Relaxed crystal structures

Sr3Bi2Se6 (R-3m), relaxed in r2SCAN+rVV10:
{"group": "R-3m", "cell": {"a": 4.3, "c": 61.469}, "sites": [["Sr", "3a", 0, 0, 0], ["Sr", "6c", 0, 0, 0.2734], ["Bi", "6c", 0, 0, 0.4541], ["Se", "6c", 0, 0, 0.0896], ["Se", "6c", 0, 0, 0.1888], ["Se", "6c", 0, 0, 0.3633]]}

Sr3Bi2Si3S12 (Ia-3d), relaxed in r2SCAN+rVV10:
{"group": "Ia-3d", "cell": {"a": 15.704}, "sites": [["Sr", "24c", 0.125, 0, 0.25], ["Bi", "16a", 0, 0, 0], ["Si", "24d", 0.375, 0, 0.25], ["S", "96h", -0.0396, 0.0593, 0.1619]]}

Ba2BiAlS5 (Pnma), relaxed in r2SCAN+rVV10:
{"group": "Pnma", "cell": {"a": 12.161, "b": 8.929, "c": 8.896}, "sites": [["Ba", "8d", 0.1776, 0.0094, 0.1138], ["Bi", "4c", 0.9841, 0.25, 0.5404], ["Al", "4c", 0.9058, 0.25, 0.1752], ["S", "8d", 0.9455, 0.0512, 0.3228], ["S", "4c", 0.7272, 0.25, 0.1223], ["S", "4c", 0.0047, 0.25, 0.9693], ["S", "4c", 0.7859, 0.25, 0.6304]]}

Sr2BiAlS5 (Pnma), relaxed in r2SCAN+rVV10:
{"group": "Pnma", "cell": {"a": 11.851, "b": 8.639, "c": 8.654}, "sites": [["Sr", "8d", 0.1769, 0.0102, 0.113], ["Bi", "4c", 0.9823, 0.25, 0.549], ["Al", "4c", 0.9002, 0.25, 0.1752], ["S", "8d", 0.937, 0.0448, 0.324], ["S", "4c", 0.7173, 0.25, 0.1247], ["S", "4c", 0.0023, 0.25, 0.9658], ["S", "4c", 0.7779, 0.25, 0.6412]]}

Ba2BiAlSeS4 (Pnma), relaxed in r2SCAN+rVV10:
{"group": "Pnma", "cell": {"a": 12.205, "b": 8.974, "c": 9.054}, "sites": [["Ba", "8d", 0.1751, 0.0095, 0.1134], ["Bi", "4c", 0.9892, 0.25, 0.5342], ["Al", "4c", 0.9046, 0.25, 0.1783], ["S", "8d", 0.9459, 0.0521, 0.3237], ["S", "4c", 0.7271, 0.25, 0.1258], ["S", "4c", 0.0028, 0.25, 0.9752], ["Se", "4c", 0.7822, 0.25, 0.6323]]}

Sr2BiGaS5 (Pnma), relaxed in r2SCAN+rVV10:
{"group": "Pnma", "cell": {"a": 11.877, "b": 8.623, "c": 8.687}, "sites": [["Sr", "8d", 0.1773, 0.0095, 0.1122], ["Bi", "4c", 0.9811, 0.25, 0.5494], ["Ga", "4c", 0.8994, 0.25, 0.1729], ["S", "8d", 0.9358, 0.043, 0.3264], ["S", "4c", 0.7138, 0.25, 0.1257], ["S", "4c", 0.0043, 0.25, 0.9638], ["S", "4c", 0.7774, 0.25, 0.6423]]}

BaLaBiBeS5 (P212121), relaxed in r2SCAN+rVV10:
{"group": "P2_12_12_1", "cell": {"a": 11.62, "b": 8.689, "c": 8.279}, "sites": [["La", "4a", 0.1701, 0.0136, 0.3482], ["Ba", "4a", 0.1783, 0.4941, 0.3505], ["Bi", "4a", 0.9939, 0.2605, 0.7949], ["Be", "4a", 0.9012, 0.2597, 0.4262], ["S", "4a", 0.9441, 0.0594, 0.5586], ["S", "4a", 0.9323, 0.4596, 0.5668], ["S", "4a", 0.7222, 0.2725, 0.3802], ["S", "4a", -0.0014, 0.2589, 0.2187], ["S", "4a", 0.7792, 0.2741, 0.8961]]}
